Relaxed structures from a DFT study of TaCp(CO)3 adsorbed on Al-terminated Al3Ta(110)

They can include metastable forms and reference structures, such as a clean host or a free molecule. Learned potentials proposed many of the starting structures, and made any amorphous part.

A slab (Al88C8H5O3Ta25), relaxed in rev-vdW-DF2 with the first 64 atoms held:
129
Lattice="13.8361 0 0 -3.2695 13.4442 0 0 0 27.5" pbc="T T F"
Al 2.39 0.84 6
Al 9.308 0.84 6
Al 0.252 2.521 6
Al 7.17 2.521 6
Al 5.032 4.201 6
Al 11.95 4.201 6
Al 2.893 5.882 6
Al 9.811 5.882 6
Al 0.755 7.562 6
Al 7.673 7.562 6
Al -1.383 9.243 6
Al 5.535 9.243 6
Al 3.397 10.923 6
Al 10.315 10.923 6
Al 1.259 12.604 6
Al 8.177 12.604 6
Al 0 0 7.36
Ta 6.918 0 7.36
Al 4.78 1.681 7.36
Ta 11.698 1.681 7.36
Ta 2.642 3.361 7.36
Al 9.56 3.361 7.36
Al 0.503 5.042 7.36
Ta 7.421 5.042 7.36
Ta -1.635 6.722 7.36
Al 5.283 6.722 7.36
Ta 3.145 8.403 7.36
Al 10.063 8.403 7.36
Al 1.007 10.083 7.36
Ta 7.925 10.083 7.36
Ta -1.131 11.764 7.36
Al 5.787 11.764 7.36
Al 2.39 0.84 8.72
Al 9.308 0.84 8.72
Al 0.252 2.521 8.72
Al 7.17 2.521 8.72
Al 5.032 4.201 8.72
Al 11.95 4.201 8.72
Al 2.893 5.882 8.72
Al 9.811 5.882 8.72
Al 0.755 7.562 8.72
Al 7.673 7.562 8.72
Al -1.383 9.243 8.72
Al 5.535 9.243 8.72
Al 3.397 10.923 8.72
Al 10.315 10.923 8.72
Al 1.259 12.604 8.72
Al 8.177 12.604 8.72
Ta 0 0 10.079
Al 6.918 0 10.079
Ta 4.78 1.681 10.079
Al 11.698 1.681 10.079
Al 2.642 3.361 10.079
Ta 9.56 3.361 10.079
Ta 0.503 5.042 10.079
Al 7.421 5.042 10.079
Al -1.635 6.722 10.079
Ta 5.283 6.722 10.079
Al 3.145 8.403 10.079
Ta 10.063 8.403 10.079
Ta 1.007 10.083 10.079
Al 7.925 10.083 10.079
Al -1.131 11.764 10.079
Ta 5.787 11.764 10.079
Al 2.393 0.839 11.41
Al 9.308 0.849 11.413
Al 0.249 2.512 11.408
Al 7.168 2.525 11.414
Al 5.031 4.214 11.413
Al 11.936 4.198 11.408
Al 2.887 5.892 11.43
Al 9.804 5.882 11.411
Al 0.762 7.555 11.44
Al 7.677 7.563 11.444
Al -1.379 9.239 11.423
Al 5.537 9.244 11.415
Al 3.396 10.931 11.421
Al 10.318 10.916 11.411
Al 1.258 12.607 11.411
Al 8.178 12.608 11.414
Ta 6.92 0.005 12.78
Ta 11.705 1.686 12.801
Ta 2.65 3.368 12.785
Ta 7.437 5.042 12.787
Ta 12.184 6.717 12.772
Ta 7.92 10.083 12.752
Ta -1.138 11.777 12.782
Al 0.452 5.003 12.885
Al 5.382 6.773 12.944
Ta 3.11 8.366 12.947
Al 4.789 1.686 13.007
Al 9.561 3.359 13.004
Al 10.044 8.396 13.027
Al 0.983 10.107 13.001
Al 5.798 11.792 12.955
Al 10.565 13.442 13.016
Al 2.394 0.849 14.047
Al 5.079 4.194 14.048
Al 9.812 5.868 14.046
Al 10.289 10.921 14.046
Al 1.256 12.62 14.039
Al 9.312 0.84 14.054
Al 0.264 2.52 14.062
Al 7.176 2.519 14.053
Al 11.945 4.205 14.058
Al 2.826 5.692 14.13
Al 0.582 7.528 14.119
Al -1.424 9.27 14.064
Al 5.634 9.354 14.071
Al 3.419 10.962 14.08
Al 8.174 12.586 14.052
Al 7.729 7.574 14.24
C 2.737 7.682 14.876
O 1.754 6.738 15.383
O 7.118 7.822 16.048
C 5.962 8.34 16.049
Ta 4.057 8.84 16.213
H 1.158 10.107 16.576
H 3.156 11.946 16.617
C 4.39 6.898 16.684
O 4.635 5.801 17.011
C 2.087 10.032 17.14
C 3.166 10.975 17.107
C 2.446 8.986 18.021
C 4.187 10.498 17.978
H 1.846 8.108 18.249
H 5.137 10.99 18.171
C 3.75 9.272 18.543
H 4.298 8.665 19.258

A slab (Al88C8H5O3Ta25), relaxed in rev-vdW-DF2 with the first 64 atoms held:
129
Lattice="13.8361 0 0 -3.2695 13.4442 0 0 0 27.5" pbc="T T F"
Al 2.39 0.84 6
Al 9.308 0.84 6
Al 0.252 2.521 6
Al 7.17 2.521 6
Al 5.032 4.201 6
Al 11.95 4.201 6
Al 2.893 5.882 6
Al 9.811 5.882 6
Al 0.755 7.562 6
Al 7.673 7.562 6
Al -1.383 9.243 6
Al 5.535 9.243 6
Al 3.397 10.923 6
Al 10.315 10.923 6
Al 1.259 12.604 6
Al 8.177 12.604 6
Al 0 0 7.36
Ta 6.918 0 7.36
Al 4.78 1.681 7.36
Ta 11.698 1.681 7.36
Ta 2.642 3.361 7.36
Al 9.56 3.361 7.36
Al 0.503 5.042 7.36
Ta 7.421 5.042 7.36
Ta -1.635 6.722 7.36
Al 5.283 6.722 7.36
Ta 3.145 8.403 7.36
Al 10.063 8.403 7.36
Al 1.007 10.083 7.36
Ta 7.925 10.083 7.36
Ta -1.131 11.764 7.36
Al 5.787 11.764 7.36
Al 2.39 0.84 8.72
Al 9.308 0.84 8.72
Al 0.252 2.521 8.72
Al 7.17 2.521 8.72
Al 5.032 4.201 8.72
Al 11.95 4.201 8.72
Al 2.893 5.882 8.72
Al 9.811 5.882 8.72
Al 0.755 7.562 8.72
Al 7.673 7.562 8.72
Al -1.383 9.243 8.72
Al 5.535 9.243 8.72
Al 3.397 10.923 8.72
Al 10.315 10.923 8.72
Al 1.259 12.604 8.72
Al 8.177 12.604 8.72
Ta 0 0 10.079
Al 6.918 0 10.079
Ta 4.78 1.681 10.079
Al 11.698 1.681 10.079
Al 2.642 3.361 10.079
Ta 9.56 3.361 10.079
Ta 0.503 5.042 10.079
Al 7.421 5.042 10.079
Al -1.635 6.722 10.079
Ta 5.283 6.722 10.079
Al 3.145 8.403 10.079
Ta 10.063 8.403 10.079
Ta 1.007 10.083 10.079
Al 7.925 10.083 10.079
Al -1.131 11.764 10.079
Ta 5.787 11.764 10.079
Al 2.391 0.84 11.408
Al 9.304 0.841 11.414
Al 0.249 2.51 11.41
Al 7.165 2.521 11.415
Al 5.028 4.208 11.421
Al 11.938 4.196 11.41
Al 2.887 5.894 11.431
Al 9.81 5.883 11.408
Al 0.768 7.563 11.434
Al 7.677 7.562 11.4
Al -1.375 9.243 11.418
Al 5.541 9.239 11.447
Al 10.318 10.925 11.411
Al 1.259 12.605 11.407
Al 8.175 12.606 11.412
Al 3.399 10.922 11.45
Ta 6.909 0 12.773
Ta 11.693 1.678 12.807
Ta 2.637 3.356 12.78
Ta 7.437 5.035 12.783
Ta 12.199 6.72 12.775
Ta 7.937 10.087 12.767
Ta -1.143 11.78 12.778
Al 0.473 4.997 12.9
Ta 3.144 8.38 12.937
Al 13.829 0 13.01
Al 4.779 1.686 13
Al 9.555 3.353 13.019
Al 5.33 6.714 12.982
Al 10.081 8.413 12.991
Al 1.003 10.143 12.968
Al 5.772 11.756 12.955
Al 2.385 0.848 14.046
Al 9.824 5.881 14.044
Al 7.724 7.562 14.024
Al 10.302 10.925 14.049
Al 1.244 12.635 14.047
Al 9.287 0.82 14.061
Al 0.252 2.517 14.06
Al 7.166 2.5 14.053
Al 5.056 4.181 14.063
Al 11.945 4.205 14.06
Al 2.882 5.756 14.094
Al 0.582 7.518 14.119
Al -1.404 9.285 14.065
Al 5.671 9.284 14.135
Al 8.166 12.591 14.053
Al 3.355 10.977 14.159
C 2.593 7.899 14.913
O 1.814 6.759 15.364
Ta 3.89 9.044 16.218
H 6.036 6.694 16.348
C 4.748 10.926 16.261
O 5.306 11.929 16.52
C 2.213 10.105 16.726
H 3.516 6.006 17.013
C 5.375 7.255 17.007
O 1.274 10.662 17.14
C 4.051 6.886 17.36
H 6.636 8.998 17.648
C 5.692 8.46 17.703
C 3.54 7.856 18.266
C 4.564 8.825 18.494
H 2.554 7.842 18.725
H 4.495 9.687 19.152

A slab (Al88C8H5O3Ta25), relaxed in rev-vdW-DF2 with the first 64 atoms held:
129
Lattice="13.8361 0 0 -3.2695 13.4442 0 0 0 27.5" pbc="T T F"
Al 2.39 0.84 6
Al 9.308 0.84 6
Al 0.252 2.521 6
Al 7.17 2.521 6
Al 5.032 4.201 6
Al 11.95 4.201 6
Al 2.893 5.882 6
Al 9.811 5.882 6
Al 0.755 7.562 6
Al 7.673 7.562 6
Al -1.383 9.243 6
Al 5.535 9.243 6
Al 3.397 10.923 6
Al 10.315 10.923 6
Al 1.259 12.604 6
Al 8.177 12.604 6
Al 0 0 7.36
Ta 6.918 0 7.36
Al 4.78 1.681 7.36
Ta 11.698 1.681 7.36
Ta 2.642 3.361 7.36
Al 9.56 3.361 7.36
Al 0.503 5.042 7.36
Ta 7.421 5.042 7.36
Ta -1.635 6.722 7.36
Al 5.283 6.722 7.36
Ta 3.145 8.403 7.36
Al 10.063 8.403 7.36
Al 1.007 10.083 7.36
Ta 7.925 10.083 7.36
Ta -1.131 11.764 7.36
Al 5.787 11.764 7.36
Al 2.39 0.84 8.72
Al 9.308 0.84 8.72
Al 0.252 2.521 8.72
Al 7.17 2.521 8.72
Al 5.032 4.201 8.72
Al 11.95 4.201 8.72
Al 2.893 5.882 8.72
Al 9.811 5.882 8.72
Al 0.755 7.562 8.72
Al 7.673 7.562 8.72
Al -1.383 9.243 8.72
Al 5.535 9.243 8.72
Al 3.397 10.923 8.72
Al 10.315 10.923 8.72
Al 1.259 12.604 8.72
Al 8.177 12.604 8.72
Ta 0 0 10.079
Al 6.918 0 10.079
Ta 4.78 1.681 10.079
Al 11.698 1.681 10.079
Al 2.642 3.361 10.079
Ta 9.56 3.361 10.079
Ta 0.503 5.042 10.079
Al 7.421 5.042 10.079
Al -1.635 6.722 10.079
Ta 5.283 6.722 10.079
Al 3.145 8.403 10.079
Ta 10.063 8.403 10.079
Ta 1.007 10.083 10.079
Al 7.925 10.083 10.079
Al -1.131 11.764 10.079
Ta 5.787 11.764 10.079
Al 2.392 0.84 11.409
Al 9.31 0.839 11.412
Al 0.249 2.508 11.41
Al 7.17 2.524 11.411
Al 5.03 4.209 11.418
Al 11.94 4.196 11.41
Al 2.891 5.894 11.434
Al 9.811 5.883 11.408
Al 0.768 7.559 11.431
Al 7.674 7.563 11.407
Al -1.375 9.241 11.421
Al 5.533 9.244 11.45
Al 3.392 10.928 11.448
Al 10.316 10.919 11.415
Al 1.257 12.608 11.399
Al 8.179 12.601 11.414
Ta 6.918 0.013 12.767
Ta 11.697 1.675 12.807
Ta 2.64 3.358 12.775
Ta 7.441 5.034 12.778
Ta 12.198 6.717 12.78
Ta 7.927 10.074 12.773
Ta -1.141 11.777 12.783
Al 0.468 5.001 12.9
Ta 3.124 8.396 12.936
Al 4.786 1.701 12.991
Al 9.561 3.354 13.01
Al 5.342 6.732 12.967
Al 10.069 8.404 13
Al 0.988 10.127 12.983
Al 5.783 11.748 12.955
Al 10.56 13.437 13.019
Al 2.386 0.852 14.045
Al 7.174 2.509 14.049
Al 9.821 5.878 14.046
Al 7.707 7.555 14.047
Al 1.247 12.654 14.023
Al 9.299 0.827 14.053
Al 0.256 2.517 14.06
Al 5.078 4.191 14.065
Al 11.946 4.201 14.06
Al 2.892 5.703 14.119
Al 0.637 7.521 14.093
Al -1.408 9.263 14.062
Al 10.296 10.915 14.053
Al 3.404 11.066 14.138
Al 8.162 12.579 14.06
Al 5.598 9.215 14.158
C 2.785 7.748 14.911
O 1.864 6.722 15.365
Ta 3.597 9.274 16.219
C 5.221 10.556 16.262
H 0.875 10.928 16.417
O 6.063 11.336 16.52
C 5.028 7.895 16.715
H 0.674 8.292 16.929
C 1.548 10.35 17.047
O 5.791 7.113 17.126
C 1.436 8.962 17.319
C 2.663 10.849 17.783
H 3.012 11.879 17.788
C 2.476 8.592 18.217
C 3.23 9.769 18.519
H 2.646 7.598 18.62
H 4.082 9.829 19.19

A slab (Al88C8H5O3Ta25), relaxed in rev-vdW-DF2 with the first 64 atoms held:
129
Lattice="13.8361 0 0 -3.2695 13.4442 0 0 0 27.5" pbc="T T F"
Al 2.39 0.84 6
Al 9.308 0.84 6
Al 0.252 2.521 6
Al 7.17 2.521 6
Al 5.032 4.201 6
Al 11.95 4.201 6
Al 2.893 5.882 6
Al 9.811 5.882 6
Al 0.755 7.562 6
Al 7.673 7.562 6
Al -1.383 9.243 6
Al 5.535 9.243 6
Al 3.397 10.923 6
Al 10.315 10.923 6
Al 1.259 12.604 6
Al 8.177 12.604 6
Al 0 0 7.36
Ta 6.918 0 7.36
Al 4.78 1.681 7.36
Ta 11.698 1.681 7.36
Ta 2.642 3.361 7.36
Al 9.56 3.361 7.36
Al 0.503 5.042 7.36
Ta 7.421 5.042 7.36
Ta -1.635 6.722 7.36
Al 5.283 6.722 7.36
Ta 3.145 8.403 7.36
Al 10.063 8.403 7.36
Al 1.007 10.083 7.36
Ta 7.925 10.083 7.36
Ta -1.131 11.764 7.36
Al 5.787 11.764 7.36
Al 2.39 0.84 8.72
Al 9.308 0.84 8.72
Al 0.252 2.521 8.72
Al 7.17 2.521 8.72
Al 5.032 4.201 8.72
Al 11.95 4.201 8.72
Al 2.893 5.882 8.72
Al 9.811 5.882 8.72
Al 0.755 7.562 8.72
Al 7.673 7.562 8.72
Al -1.383 9.243 8.72
Al 5.535 9.243 8.72
Al 3.397 10.923 8.72
Al 10.315 10.923 8.72
Al 1.259 12.604 8.72
Al 8.177 12.604 8.72
Ta 0 0 10.079
Al 6.918 0 10.079
Ta 4.78 1.681 10.079
Al 11.698 1.681 10.079
Al 2.642 3.361 10.079
Ta 9.56 3.361 10.079
Ta 0.503 5.042 10.079
Al 7.421 5.042 10.079
Al -1.635 6.722 10.079
Ta 5.283 6.722 10.079
Al 3.145 8.403 10.079
Ta 10.063 8.403 10.079
Ta 1.007 10.083 10.079
Al 7.925 10.083 10.079
Al -1.131 11.764 10.079
Ta 5.787 11.764 10.079
Al 2.398 0.842 11.414
Al 9.31 0.852 11.41
Al 0.251 2.521 11.412
Al 7.17 2.527 11.413
Al 5.036 4.195 11.448
Al 11.944 4.201 11.412
Al 2.893 5.878 11.395
Al 9.808 5.881 11.412
Al 0.741 7.565 11.44
Al 7.662 7.56 11.421
Al -1.388 9.246 11.416
Al 5.521 9.246 11.435
Al 3.399 10.915 11.435
Al 10.315 10.923 11.41
Al 1.262 12.604 11.424
Al 8.184 12.609 11.411
Ta 6.917 0.017 12.784
Ta 11.7 1.68 12.804
Ta 2.65 3.37 12.761
Ta 7.432 5.024 12.782
Ta 12.192 6.724 12.769
Ta 7.917 10.077 12.783
Ta -1.147 11.773 12.786
Al 0.491 5.04 12.942
Al 5.262 6.626 12.92
Ta 3.136 8.426 12.914
Al 5.807 11.809 12.9
Al 0.004 0.009 13.018
Al 4.788 1.714 13.04
Al 9.569 3.363 13.007
Al 10.053 8.397 13.004
Al 0.976 10.11 13.002
Al 2.877 5.788 14.024
Al 9.824 5.88 14.049
Al 10.303 10.924 14.047
Al 9.308 0.845 14.06
Al 2.392 0.871 14.051
Al 0.277 2.542 14.052
Al 7.188 2.53 14.052
Al 11.964 4.215 14.057
Al 7.694 7.51 14.066
Al 0.669 7.55 14.129
Al -1.413 9.25 14.055
Al 5.711 9.291 14.144
Al 3.381 11.057 14.098
Al 1.228 12.642 14.067
Al 8.179 12.597 14.061
Al 5.058 4.201 14.26
C 3.757 8.848 14.868
O 4.411 10.061 15.35
C 3.948 5.872 16.045
O 4.721 4.882 16.093
C 1.189 6.024 16.168
Ta 2.726 7.42 16.227
O 0.363 5.223 16.405
H 2.36 10.41 17.048
C 2.468 9.442 17.532
H 0.351 8.756 17.764
H 4.695 9.247 17.755
C 1.413 8.579 17.916
C 3.707 8.826 17.911
C 1.991 7.418 18.52
C 3.405 7.581 18.526
H 1.446 6.568 18.919
H 4.125 6.871 18.922
